Relaxed crystal structures

FeScO3 (Pnma), relaxed in r2SCAN:
{"group": "Pnma", "cell": {"a": 5.376, "b": 7.572, "c": 5.024}, "sites": [["Sc", "4c", 0.0712, 0.25, 0.4731], ["Fe", "4a", 0, 0, 0], ["O", "4c", 0.436, 0.25, 0.6447], ["O", "8d", 0.1912, 0.5741, 0.6872]]}

YVO3 (Pnma), relaxed in r2SCAN+U:
{"group": "Pnma", "cell": {"a": 5.612, "b": 7.548, "c": 5.299}, "sites": [["Y", "4c", 0.0703, 0.25, 0.4775], ["V", "4a", 0, 0, 0], ["O", "4c", 0.4613, 0.25, 0.6135], ["O", "8d", 0.2021, 0.5579, 0.6856]]}
